Relaxed structures from a DFT study of a Si dangling bond (backed by two Ge and one O) near the interface of HfO2/SiO2 on Si0.75Ge0.25(001) strained to Si

They can include metastable forms and reference structures, such as a clean host or a free molecule. Learned potentials proposed many of the starting structures, and made any amorphous part.

A reaction's end (ClGe22H5Hf33O130Si100), relaxed in r2SCAN:
291
Lattice="10.8885 0 0 0 10.8885 0 1.0626 -0.3853 38.1647" pbc="T T T"
O 2.82 2.727 0.098
Si 4.022 3.829 0.226
O 8.273 8.106 0.156
Si 9.445 9.233 0.231
Si 1.567 1.71 0.322
Si 1.954 7.018 0.337
Si 4.026 9.319 0.322
Si 7.168 6.945 0.415
Si 7.487 1.773 0.485
Si 9.121 3.543 0.496
Si 0.215 8.114 1.538
Ge 2.778 0.004 1.552
Si 8.481 0.021 1.65
Si 5.652 2.735 1.606
Ge 8.273 5.355 1.744
Si 3.056 5.472 1.66
Ge 5.544 8.116 1.665
Ge 10.932 2.714 1.767
Si 4.266 1.332 2.934
Ge 1.527 4.175 3.002
Si 9.776 6.751 2.98
Si 1.486 9.493 3.006
Ge 6.981 9.579 2.976
Si 6.886 4.052 3.141
Si 9.739 1.261 3.185
Si 4.306 6.757 3.152
Si 5.582 0.009 4.382
Ge 2.907 2.699 4.357
Si 8.319 2.681 4.436
Si 0.175 5.47 4.447
Ge 8.37 8.129 4.357
Si 2.883 8.166 4.393
Si 5.629 5.425 4.538
Si 0.223 10.816 4.493
Si 1.564 1.34 5.814
Si 6.948 1.335 5.762
Si 4.229 4.062 5.799
Si 9.707 4.063 5.791
Si 1.536 6.818 5.771
Si 7.016 6.798 5.836
Si 4.26 9.518 5.783
Si 9.707 9.487 5.789
Ge 8.327 -0.026 7.149
Si 2.941 0.015 7.177
Ge 5.587 2.682 7.158
Si 11.074 2.704 7.17
Ge 2.881 5.448 7.172
Si 8.387 5.444 7.183
Ge 11.04 8.117 7.183
Si 5.633 8.165 7.177
Si 9.711 1.342 8.535
Ge 6.974 4.091 8.549
Si 4.268 1.34 8.601
Si 1.518 4.076 8.562
Si 4.291 6.79 8.554
Si 9.698 6.77 8.614
Ge 1.543 9.539 8.551
Si 6.983 9.507 8.575
Si 5.667 0.001 9.947
Si 11.013 -0.024 9.92
Si 2.926 2.767 9.913
Ge 8.336 2.675 9.958
Si 5.61 5.442 9.954
Si 11.073 5.421 9.963
Ge 2.939 8.149 9.963
Si 8.337 8.158 9.956
Si 1.53 1.369 11.143
Si 9.678 4.087 11.296
Si 1.54 6.782 11.338
Si 6.962 6.803 11.3
Si 4.349 9.535 11.299
Si 6.98 1.318 11.407
Si 4.288 4.088 11.368
Si 9.674 9.519 11.363
Ge 2.936 0.082 12.52
Ge 11.035 2.634 12.555
Si 2.958 5.511 12.713
Ge 8.312 5.451 12.705
Si 11.077 8.159 12.692
Si 8.317 -0.047 12.809
Si 5.641 2.708 12.772
Ge 5.66 8.166 12.76
Ge 1.543 4.049 13.892
Si 1.624 9.574 13.89
Si 4.268 1.307 14.086
Si 9.749 1.296 14.078
Si 9.725 6.827 14.086
Si 6.963 4.079 14.174
Si 4.216 6.888 14.199
Ge 7.015 9.5 14.359
Si 2.624 2.485 15.24
Si 10.903 5.192 15.24
Si 0.528 0.158 15.315
Si 8.695 2.948 15.33
Si 3.239 8.748 15.366
Si 5.035 10.395 15.412
Si 5.821 5.738 15.46
Si 8.238 7.812 15.636
O 1.552 1.359 15.754
O 9.8 4.082 15.806
O 7.049 6.727 15.896
H 0.786 5.803 16.343
O 3.059 3.295 16.578
O 8.166 2.176 16.67
O 11.172 10.229 16.722
H 5.274 -0.062 16.819
O 2.459 8.632 16.839
O 5.097 5.399 16.882
O 8.887 8.057 17.13
Si 1.262 9.347 17.695
O 6.48 3.554 18.05
Si 2.592 3.365 18.126
Si 7.857 2.709 18.167
O 1.068 3.962 18.238
O 10.023 5.892 18.164
Si 5.31 4.645 18.287
Si 9.776 7.481 18.369
O 11.208 8.231 18.39
O 2.684 1.881 18.732
O 9.23 3.449 18.66
O 3.826 4.199 18.803
Si 10.502 4.475 18.815
O 1.947 10.25 18.85
O 7.44 1.494 19.121
O 5.943 5.575 19.454
Si 2.063 0.748 19.685
O 8.997 7.729 19.798
O 0.566 1.284 20.046
O 6.673 10.067 20.142
Si 7.534 0.545 20.411
O 10.732 4.73 20.383
O 9.131 0.263 20.596
O 2.927 0.57 21.033
Si 6.393 5.191 20.967
Si 10.392 1.039 21.214
O 7.838 4.535 21.232
Si 9.202 7.994 21.39
Hf 6.005 8.801 21.476
O 5.293 4.158 21.6
O 6.393 6.664 21.67
O 10.374 8.958 21.737
O 7.079 1.218 21.798
O 3.26 5.759 21.825
Hf 9.722 4.469 21.994
O 4.152 8.234 22.036
O 10.035 2.423 22.059
O 9.33 6.585 22.244
O 7.865 8.576 22.221
O 2.857 3.145 22.323
O 1.555 7.698 22.309
Si 3.896 4.367 22.354
O 11.052 0.287 22.492
Si 3.019 7.188 22.529
O 5.396 10.285 22.73
Hf 3.151 1.037 22.943
O 11.299 4.82 23.304
Hf 0.698 9.239 23.28
O 2.589 9.958 23.446
Hf 7.59 6.645 23.497
Hf 6.584 0.86 23.686
O 4.907 1.965 23.73
O 1.599 1.819 23.895
O 3.849 4.601 24.012
O 6.477 5.016 23.982
Hf 10.442 1.55 24.117
O 8.867 4.871 24.112
O 8.415 1.991 24.16
O 3.355 7.212 24.203
O 5.886 7.624 24.197
Hf 1.85 3.836 24.334
Hf 4.445 9.202 24.282
O 11.466 7.836 24.817
Hf 10.438 6.039 24.896
O 8.738 7.458 24.95
O 10.639 10.609 24.882
O 6.233 10.158 25.039
Hf 5.045 5.931 25.145
O 3.726 0.343 25.206
Hf 7.507 3.615 25.172
O 11.008 3.086 25.416
O 1.391 5.491 25.622
O 6.586 1.683 25.694
Hf 4.545 2.213 25.863
O 2.723 3.024 26.064
O 5.591 4.019 26.095
Hf 2.164 7.33 26.165
O 3.723 8.784 26.182
O 6.706 6.287 26.487
O 3.772 6.039 26.67
O 8.618 9.771 26.682
O 9.803 6.01 26.772
Hf 6.841 -0.229 26.899
Hf 8.316 7.589 26.946
Hf 10.536 10.441 26.939
O 1.467 0.791 26.999
O 1.289 9.136 27.018
O 7.998 3.776 27.063
Hf 3.031 10.488 27.055
O 9.926 1.471 27.173
Hf 0.954 2.734 27.325
O 4.69 0.92 27.5
O 6.488 8.841 27.698
Hf 6.519 4.939 28.062
O 1.958 6.926 28.217
O 9.979 7.944 28.197
O 7.269 1.151 28.334
O 10.392 3.933 28.359
Hf 8.881 2.513 28.519
O 2.243 3.834 28.484
O 4.907 3.717 28.642
Hf 3.397 5.505 28.659
O 8.038 6.174 28.713
Hf 9.975 5.869 28.93
O 5.239 6.439 29.02
O 2.802 9.715 29.019
O 10.628 10.351 29.008
Hf 0.841 8.525 29.128
Hf 5.604 1.898 29.353
O 0.929 1.899 29.471
Hf 5.803 8.381 29.539
O 7.305 3.475 29.559
O 5.415 10.518 29.807
O 3.721 1.536 30.031
O 11.124 6.943 30.274
O 9.283 1.887 30.414
Hf 2.35 3.005 30.361
O 7.475 8.285 30.425
O 2.891 5.186 30.547
Hf 10.9 0.515 30.719
Hf 3.599 10.419 30.664
O 9.546 4.687 30.91
O 0.919 9.393 31.017
O 4.485 8.534 31.111
O 5.869 2.455 31.39
Hf 7.945 3.225 31.549
O 1.902 0.948 31.721
O 1.074 3.725 31.813
Si 7.798 8.398 32.01
Si 10.596 4.534 32.124
O 3.551 3.444 32.185
O 7.019 4.859 32.239
O 9.249 7.832 32.298
Hf 11.244 7.904 32.313
O 9.938 0.121 32.441
O 7.552 9.933 32.421
Si 4.826 2.587 32.646
Hf 2.559 5.26 32.613
O 2.432 7.273 32.553
O 6.588 7.519 32.735
O 3.043 9.845 32.732
O 7.838 1.693 32.782
O 11.264 5.845 32.78
O 4.198 1.114 32.969
Si 8.453 0.235 33.069
Si 2.681 0.486 33.102
Hf 4.206 8.09 33.091
O 9.77 3.607 33.217
Si 6.38 5.938 33.217
O 4.721 6.026 33.17
O 5.417 3.277 34.001
O 11.185 8.685 34.143
O 1.876 0.78 34.435
O 2.364 5.087 34.596
O 7.149 5.84 34.647
O 8.305 0.056 34.691
Cl 5.306 9.457 34.749
Si 9.962 3.434 34.878
O 11.484 2.88 35.238
O 3.247 7.472 35.162
O 8.775 2.5 35.415
O 9.595 4.91 35.422
O 9.168 7.477 35.405
O 3.471 2.495 35.485
Si 5.098 2.757 35.527
Si 10.681 8.091 35.541
Si 1.929 1.937 35.577
Si 8.436 6.047 35.618
Si 7.811 1.214 35.7
O 6.205 1.558 35.679
Si 2.228 6.237 35.685
O 11.645 6.834 35.915
H 3.691 7.943 35.888
O 5.399 3.761 36.786
O 10.804 9.145 36.802
O 1.833 1.23 37.036
O 7.824 5.951 37.121
O 8.137 0.735 37.202
O 2.679 5.748 37.162
H 10.68 3.607 37.347
H 5.812 9.549 37.356
O 3.985 7.838 37.887

A reaction's end (ClGe22H5Hf33O130Si100), relaxed in r2SCAN:
291
Lattice="10.8885 0 0 0 10.8885 0 1.0626 -0.3853 38.1647" pbc="T T T"
O 2.851 2.76 0.076
O 8.297 8.126 0.137
Si 4.051 3.862 0.228
Si 9.46 9.262 0.21
Si 1.589 1.761 0.31
Si 1.935 6.979 0.326
Si 4.048 9.29 0.299
Si 7.203 6.961 0.402
Si 7.519 1.815 0.494
Si 9.158 3.574 0.503
Ge 2.828 0.043 1.491
Si 0.214 8.115 1.514
Si 8.502 0.042 1.639
Si 5.678 2.766 1.606
Ge 8.299 5.38 1.745
Si 3.049 5.465 1.666
Ge 5.59 8.137 1.656
Ge 0.071 2.735 1.778
Si 4.291 1.352 2.92
Ge 1.55 4.177 3.027
Si 9.792 6.777 2.982
Si 1.525 9.504 2.951
Ge 7.012 9.599 2.975
Si 6.911 4.077 3.14
Si 4.318 6.776 3.126
Si 9.762 1.273 3.179
Si 5.603 0.026 4.372
Ge 2.932 2.7 4.364
Si 8.342 2.697 4.431
Si 0.193 5.49 4.446
Ge 8.39 8.147 4.362
Si 2.903 8.186 4.371
Si 5.643 5.449 4.524
Si 0.262 10.821 4.463
Si 1.583 1.343 5.809
Si 6.969 1.351 5.754
Si 4.253 4.078 5.791
Si 9.726 4.079 5.788
Si 1.559 6.839 5.761
Si 7.03 6.814 5.832
Si 4.278 9.533 5.771
Si 9.741 9.504 5.776
Ge 8.353 -0.012 7.137
Si 2.96 0.023 7.174
Si 0.204 2.714 7.163
Ge 5.608 2.698 7.153
Ge 2.901 5.463 7.162
Si 8.401 5.457 7.178
Ge 11.063 8.132 7.177
Si 5.648 8.18 7.171
Si 9.73 1.355 8.53
Ge 6.992 4.104 8.548
Si 4.309 6.803 8.549
Si 4.287 1.353 8.593
Si 1.537 4.089 8.552
Si 9.716 6.783 8.605
Ge 1.563 9.55 8.55
Si 7.004 9.521 8.564
Si 5.686 0.013 9.938
Si 11.03 -0.012 9.916
Si 2.942 2.778 9.906
Si 8.354 8.169 9.949
Ge 8.353 2.685 9.955
Si 11.089 5.431 9.955
Si 5.625 5.454 9.95
Ge 2.955 8.158 9.962
Si 1.546 1.382 11.139
Si 9.696 4.098 11.293
Si 1.555 6.79 11.334
Si 6.978 6.814 11.295
Si 4.367 9.546 11.293
Si 6.995 1.328 11.403
Si 4.303 4.099 11.364
Si 9.689 9.529 11.359
Ge 2.952 0.091 12.515
Ge 11.05 2.644 12.554
Si 2.97 5.519 12.711
Ge 8.327 5.46 12.702
Si 11.09 8.166 12.688
Si 8.331 -0.038 12.806
Si 5.655 2.717 12.769
Ge 5.675 8.176 12.756
Ge 1.557 4.058 13.894
Si 1.639 9.581 13.884
Si 4.281 1.316 14.084
Si 9.761 1.304 14.075
Si 9.737 6.834 14.086
Si 6.976 4.087 14.172
Si 4.229 6.897 14.194
Ge 7.028 9.509 14.357
Si 2.635 2.489 15.241
Si 10.913 5.198 15.242
Si 0.539 0.162 15.31
Si 8.705 2.953 15.332
Si 3.251 8.755 15.364
Si 5.047 10.403 15.41
Si 5.831 5.745 15.457
Si 8.247 7.819 15.634
O 1.564 1.361 15.752
O 9.811 4.087 15.809
O 7.058 6.735 15.895
H 0.794 5.809 16.346
O 3.065 3.291 16.585
O 8.172 2.179 16.672
O 11.18 10.232 16.716
H 5.286 -0.053 16.817
O 2.467 8.637 16.835
O 5.103 5.403 16.877
O 8.895 8.062 17.129
Si 1.268 9.351 17.691
O 6.479 3.553 18.046
Si 2.593 3.367 18.13
Si 7.856 2.71 18.168
O 1.068 3.963 18.24
O 10.028 5.895 18.166
Si 5.311 4.647 18.282
Si 9.782 7.484 18.369
O 11.214 8.236 18.389
O 2.683 1.888 18.75
O 9.227 3.453 18.662
O 3.827 4.206 18.801
Si 10.503 4.477 18.816
O 1.952 10.254 18.847
O 7.436 1.5 19.131
O 5.944 5.574 19.451
Si 2.061 0.747 19.692
O 8.999 7.729 19.797
O 0.561 1.273 20.054
O 6.66 10.069 20.146
Si 7.525 0.545 20.417
O 10.729 4.727 20.386
O 9.121 0.257 20.599
O 2.922 0.562 21.041
Si 6.386 5.188 20.965
Si 10.383 1.031 21.219
O 7.831 4.53 21.235
Si 9.195 7.988 21.39
Hf 5.996 8.799 21.479
O 5.284 4.155 21.596
O 6.383 6.66 21.669
O 10.367 8.951 21.743
O 7.071 1.21 21.81
O 3.249 5.754 21.823
Hf 9.714 4.461 21.992
O 4.143 8.228 22.036
O 10.026 2.415 22.062
O 9.323 6.579 22.244
O 7.857 8.57 22.218
O 2.853 3.137 22.325
O 1.546 7.692 22.312
Si 3.888 4.362 22.351
O 11.035 0.277 22.5
Si 3.01 7.182 22.529
O 5.387 10.277 22.74
Hf 3.147 1.03 22.95
O 11.29 4.812 23.305
Hf 0.69 9.231 23.285
Hf 7.58 6.637 23.495
O 2.581 9.951 23.452
Hf 6.576 0.847 23.699
O 4.902 1.957 23.745
O 1.587 1.81 23.892
O 3.838 4.598 24.009
O 6.468 5.008 23.978
Hf 10.432 1.536 24.121
O 8.857 4.862 24.111
O 8.406 1.98 24.167
O 3.345 7.206 24.204
O 5.877 7.616 24.196
Hf 1.843 3.826 24.332
Hf 4.434 9.193 24.289
O 11.459 7.828 24.821
Hf 10.427 6.031 24.892
O 8.727 7.453 24.947
O 10.633 10.598 24.896
Hf 5.037 5.923 25.141
O 6.217 10.145 25.055
O 3.714 0.335 25.216
Hf 7.499 3.606 25.171
O 10.998 3.071 25.417
O 1.378 5.479 25.624
O 6.579 1.671 25.707
Hf 4.54 2.198 25.88
O 2.715 3.008 26.057
O 5.584 4.011 26.089
Hf 2.152 7.316 26.168
O 3.713 8.77 26.19
O 6.696 6.274 26.48
O 3.757 6.023 26.664
O 8.598 9.769 26.682
O 9.788 5.996 26.766
Hf 6.814 -0.246 26.921
Hf 8.295 7.587 26.943
Hf 10.518 10.416 26.95
O 1.454 0.773 27.008
O 1.28 9.119 27.028
O 7.994 3.759 27.062
Hf 3.018 10.472 27.064
O 9.922 1.45 27.191
Hf 0.938 2.713 27.315
O 4.69 0.888 27.511
O 6.491 8.816 27.723
Hf 6.508 4.918 28.05
O 1.939 6.901 28.227
O 9.974 7.949 28.174
O 7.265 1.132 28.352
O 10.39 3.914 28.355
Hf 8.875 2.497 28.532
O 2.242 3.792 28.473
O 4.903 3.67 28.614
Hf 3.378 5.473 28.647
O 8.023 6.175 28.703
Hf 9.956 5.857 28.906
O 5.222 6.391 29.006
O 2.775 9.716 29.026
O 10.62 10.334 29.034
Hf 0.835 8.513 29.136
Hf 5.596 1.88 29.363
O 0.928 1.868 29.501
O 7.299 3.472 29.557
Hf 5.759 8.331 29.556
O 5.405 10.484 29.823
O 3.728 1.506 30.054
O 11.066 6.944 30.272
O 9.283 1.888 30.426
Hf 2.359 2.972 30.353
O 2.901 5.119 30.533
O 7.377 8.206 30.53
Hf 10.902 0.494 30.739
Hf 3.6 10.36 30.685
O 9.537 4.678 30.876
O 0.928 9.365 31.044
O 4.401 8.474 31.064
O 5.849 2.512 31.393
Hf 7.929 3.251 31.546
O 1.953 0.853 31.755
O 1.052 3.694 31.797
Si 10.576 4.515 32.094
Si 7.706 8.407 32.1
O 3.498 3.385 32.222
O 7.07 4.937 32.219
Hf 11.162 7.878 32.301
O 9.88 0.093 32.426
O 2.39 7.223 32.43
O 9.169 7.847 32.362
O 7.459 9.955 32.473
Hf 2.514 5.193 32.607
Si 4.83 2.609 32.668
O 7.806 1.71 32.773
O 11.233 5.822 32.766
O 6.494 7.593 32.915
O 3.207 9.842 32.884
O 4.263 1.125 33.043
Si 8.408 0.252 33.073
O 4.714 5.944 33.085
Hf 4.05 7.957 33.142
Si 2.749 0.486 33.151
O 9.746 3.603 33.19
Si 6.364 5.939 33.237
O 5.435 3.339 33.997
O 11.188 8.724 34.097
O 1.908 0.825 34.449
O 2.411 5.16 34.571
O 8.271 0.083 34.697
O 7.168 5.833 34.654
Si 9.974 3.46 34.852
O 3.412 7.544 34.987
O 11.501 2.925 35.193
O 8.786 2.533 35.389
O 9.636 4.937 35.396
O 9.236 7.477 35.398
O 3.489 2.559 35.48
Si 5.116 2.82 35.528
Si 10.741 8.133 35.523
Si 1.948 2.006 35.569
Si 8.472 6.064 35.607
Si 2.41 6.4 35.604
Si 7.816 1.263 35.703
O 6.21 1.606 35.663
O 11.802 6.964 35.879
H 2.991 9.48 36.269
H 2.462 9.974 36.436
Cl 6.015 9.417 36.676
O 5.434 3.809 36.791
O 10.792 9.198 36.78
O 1.823 1.333 37.039
O 2.791 5.807 37.077
O 7.868 5.957 37.112
O 8.174 0.812 37.2
H 10.709 3.625 37.345
O 3.981 7.822 38.052

A reaction's end (ClGe22H5Hf33O130Si100), relaxed in HSE06:
291
Lattice="10.8885 0 0 0 10.8885 0 1.0626 -0.3853 38.1647" pbc="T T T"
O 2.819 2.709 0.124
Si 4.018 3.81 0.242
O 8.272 8.095 0.183
Si 9.444 9.218 0.246
Si 1.567 1.693 0.334
Si 1.948 7.008 0.348
Si 4.016 9.304 0.333
Si 7.166 6.936 0.427
Si 7.478 1.76 0.504
Si 9.108 3.525 0.52
Ge 2.774 -0.009 1.568
Si 5.646 2.722 1.624
Si 0.211 8.102 1.553
Si 8.477 0.006 1.658
Si 3.051 5.459 1.666
Ge 5.538 8.105 1.676
Ge 10.926 2.699 1.777
Ge 8.267 5.343 1.759
Si 4.262 1.318 2.946
Ge 1.521 4.164 3.008
Si 9.774 6.738 2.99
Si 1.479 9.48 3.018
Ge 6.976 9.568 2.984
Si 9.733 1.245 3.194
Si 6.878 4.04 3.154
Si 4.3 6.741 3.16
Si 5.578 -0.002 4.389
Ge 2.901 2.688 4.362
Si 8.316 2.67 4.439
Ge 8.366 8.117 4.361
Si 2.88 8.154 4.398
Si 5.623 5.414 4.547
Si 0.17 5.458 4.453
Si 0.218 10.804 4.502
Si 1.558 1.33 5.819
Si 6.944 1.325 5.762
Si 4.223 4.051 5.802
Si 9.702 4.051 5.793
Si 1.531 6.808 5.772
Si 7.012 6.787 5.841
Si 4.255 9.507 5.786
Si 9.702 9.475 5.792
Ge 8.323 -0.035 7.149
Si 2.938 0.006 7.177
Ge 5.583 2.672 7.157
Si 11.069 2.695 7.171
Ge 2.876 5.439 7.172
Si 8.384 5.434 7.183
Ge 11.036 8.106 7.183
Si 5.629 8.156 7.177
Si 9.708 1.334 8.532
Ge 6.97 4.082 8.547
Ge 1.54 9.531 8.548
Si 4.264 1.331 8.6
Si 1.512 4.067 8.559
Si 4.289 6.781 8.551
Si 9.694 6.759 8.613
Si 6.978 9.498 8.573
Si 5.665 -0.007 9.942
Si 11.008 -0.032 9.913
Si 2.922 2.76 9.906
Si 5.605 5.435 9.947
Si 8.334 8.15 9.948
Ge 8.333 2.666 9.954
Si 11.071 5.413 9.959
Ge 2.938 8.142 9.959
Si 1.526 1.362 11.13
Si 9.676 4.082 11.288
Si 1.538 6.775 11.331
Si 6.956 6.797 11.286
Si 4.348 9.528 11.293
Si 6.975 1.31 11.401
Si 4.284 4.082 11.359
Si 9.67 9.512 11.353
Ge 2.934 0.079 12.507
Ge 11.032 2.625 12.544
Ge 8.308 5.448 12.69
Si 2.96 5.51 12.702
Si 11.073 8.153 12.679
Si 8.315 -0.055 12.798
Si 5.636 2.703 12.76
Ge 5.661 8.159 12.751
Ge 1.543 4.046 13.873
Si 1.622 9.567 13.874
Si 4.264 1.303 14.073
Si 9.744 1.288 14.065
Si 9.719 6.824 14.07
Si 6.958 4.077 14.154
Si 4.217 6.883 14.19
Ge 7.015 9.492 14.347
Si 2.62 2.481 15.225
Si 10.893 5.185 15.216
Si 0.528 0.154 15.294
Si 8.685 2.944 15.309
Si 3.24 8.746 15.346
Si 5.826 5.734 15.448
Si 5.034 10.389 15.389
Si 8.238 7.807 15.627
O 1.547 1.356 15.723
O 9.788 4.078 15.769
O 7.051 6.723 15.878
H 0.765 5.789 16.327
O 3.044 3.286 16.567
O 8.154 2.183 16.652
O 11.182 10.231 16.703
H 5.272 -0.072 16.797
O 2.467 8.64 16.82
O 5.113 5.385 16.87
O 8.889 8.051 17.118
Si 1.27 9.354 17.675
Si 2.584 3.368 18.113
O 6.473 3.538 18.056
Si 7.859 2.708 18.152
O 1.067 3.973 18.231
O 10.036 5.903 18.162
Si 5.311 4.636 18.278
Si 9.785 7.489 18.358
O 11.215 8.24 18.368
O 9.225 3.464 18.629
O 2.667 1.89 18.729
O 3.823 4.198 18.78
Si 10.501 4.481 18.805
O 1.954 10.256 18.831
O 7.465 1.49 19.109
O 5.938 5.563 19.448
Si 2.055 0.749 19.674
O 9.017 7.743 19.79
O 11.443 1.263 20.04
O 6.668 10.073 20.129
Si 7.532 0.545 20.402
O 10.713 4.714 20.375
O 9.123 0.258 20.608
O 2.919 0.58 21.02
Si 6.381 5.19 20.964
Si 10.388 1.032 21.214
O 7.822 4.537 21.243
Si 9.2 7.99 21.384
Hf 5.999 8.799 21.456
O 5.277 4.168 21.6
O 6.378 6.664 21.66
O 7.066 1.219 21.784
O 3.249 5.77 21.833
O 10.36 8.95 21.768
Hf 9.71 4.466 21.99
O 4.154 8.237 22.036
O 10.033 2.417 22.055
O 9.318 6.578 22.229
O 7.854 8.561 22.2
O 2.85 3.159 22.329
O 1.56 7.715 22.311
Si 3.886 4.379 22.358
O 11.049 0.287 22.491
Si 3.02 7.2 22.532
O 5.416 10.268 22.729
Hf 3.134 1.046 22.929
O 11.277 4.814 23.308
Hf 0.701 9.247 23.287
O 2.598 9.969 23.44
Hf 7.58 6.645 23.487
Hf 6.58 0.862 23.673
O 4.89 1.948 23.721
O 1.589 1.831 23.883
O 3.843 4.609 24.012
O 6.472 5.021 23.989
Hf 10.44 1.559 24.11
O 8.856 4.876 24.107
O 8.408 1.997 24.157
O 3.355 7.223 24.203
O 5.883 7.619 24.203
Hf 1.842 3.843 24.338
Hf 4.448 9.207 24.282
O 11.462 7.842 24.818
Hf 10.428 6.044 24.891
O 8.73 7.448 24.943
O 10.642 10.625 24.884
O 6.23 10.17 25.041
O 3.719 0.342 25.218
Hf 7.498 3.62 25.175
Hf 5.044 5.93 25.153
O 11.009 3.08 25.418
O 1.382 5.5 25.611
O 6.575 1.693 25.675
Hf 4.536 2.206 25.852
O 2.716 3.025 26.058
O 5.584 4.019 26.095
Hf 2.161 7.333 26.167
O 3.713 8.79 26.179
O 6.701 6.287 26.494
O 3.763 6.045 26.672
O 8.622 9.772 26.68
O 9.797 6.015 26.769
Hf 6.846 -0.226 26.897
Hf 8.316 7.586 26.945
Hf 10.54 10.452 26.94
O 1.467 0.792 27.009
O 1.288 9.14 27.025
O 7.984 3.775 27.068
Hf 3.029 10.488 27.064
O 9.931 1.476 27.188
Hf 0.95 2.732 27.331
O 4.689 0.93 27.498
O 6.499 8.851 27.706
Hf 6.518 4.944 28.068
O 1.954 6.927 28.216
O 9.98 7.936 28.198
O 7.262 1.16 28.326
O 10.386 3.936 28.36
Hf 8.876 2.519 28.524
O 2.242 3.831 28.487
O 4.91 3.729 28.655
Hf 3.394 5.505 28.661
O 8.038 6.178 28.711
Hf 9.975 5.875 28.927
O 5.23 6.449 29.02
O 2.801 9.716 29.029
O 10.63 10.347 29.006
Hf 0.837 8.526 29.13
Hf 5.601 1.903 29.352
O 0.925 1.903 29.483
Hf 5.807 8.387 29.545
O 7.302 3.473 29.567
O 5.41 10.518 29.798
O 3.723 1.538 30.035
O 11.118 6.944 30.273
O 9.272 1.879 30.411
Hf 2.35 3.006 30.366
O 7.47 8.292 30.441
O 2.884 5.176 30.546
Hf 10.894 0.512 30.719
Hf 3.604 10.424 30.67
O 9.551 4.667 30.934
O 0.904 9.389 31.019
O 4.496 8.547 31.121
O 5.872 2.449 31.399
Hf 7.944 3.223 31.556
O 1.901 0.938 31.721
O 1.086 3.722 31.826
Si 7.804 8.401 32.02
Si 10.606 4.523 32.141
O 3.56 3.448 32.182
O 7.023 4.854 32.258
O 9.254 7.836 32.298
Hf 11.244 7.898 32.317
O 9.94 0.126 32.444
O 7.562 9.933 32.439
Si 4.825 2.584 32.648
Hf 2.565 5.259 32.616
O 2.44 7.272 32.555
O 6.602 7.518 32.747
O 3.047 9.848 32.735
O 7.851 1.694 32.789
O 11.277 5.841 32.775
O 4.189 1.114 32.963
Si 8.461 0.238 33.078
Si 2.678 0.485 33.103
Hf 4.209 8.091 33.098
O 9.797 3.603 33.246
Si 6.39 5.94 33.229
O 4.734 6.034 33.178
O 5.406 3.262 34.011
O 11.181 8.669 34.153
O 1.877 0.784 34.436
O 2.372 5.092 34.597
O 8.314 0.059 34.699
O 7.158 5.84 34.658
Cl 5.299 9.451 34.764
Si 9.978 3.427 34.903
O 3.257 7.465 35.175
O 11.497 2.873 35.272
O 8.796 2.488 35.432
O 9.594 4.897 35.447
O 9.177 7.462 35.423
O 3.477 2.474 35.503
Si 5.101 2.742 35.537
Si 1.937 1.922 35.593
Si 8.44 6.038 35.634
Si 10.686 8.079 35.553
Si 7.823 1.212 35.711
O 6.22 1.557 35.681
Si 2.237 6.233 35.692
O 11.655 6.828 35.92
H 3.699 7.931 35.901
O 5.396 3.736 36.804
O 10.806 9.125 36.819
O 1.846 1.205 37.045
O 7.824 5.948 37.133
O 8.133 0.737 37.216
O 2.676 5.744 37.171
H 10.657 3.581 37.366
H 5.794 9.53 37.361
O 3.973 7.829 37.904
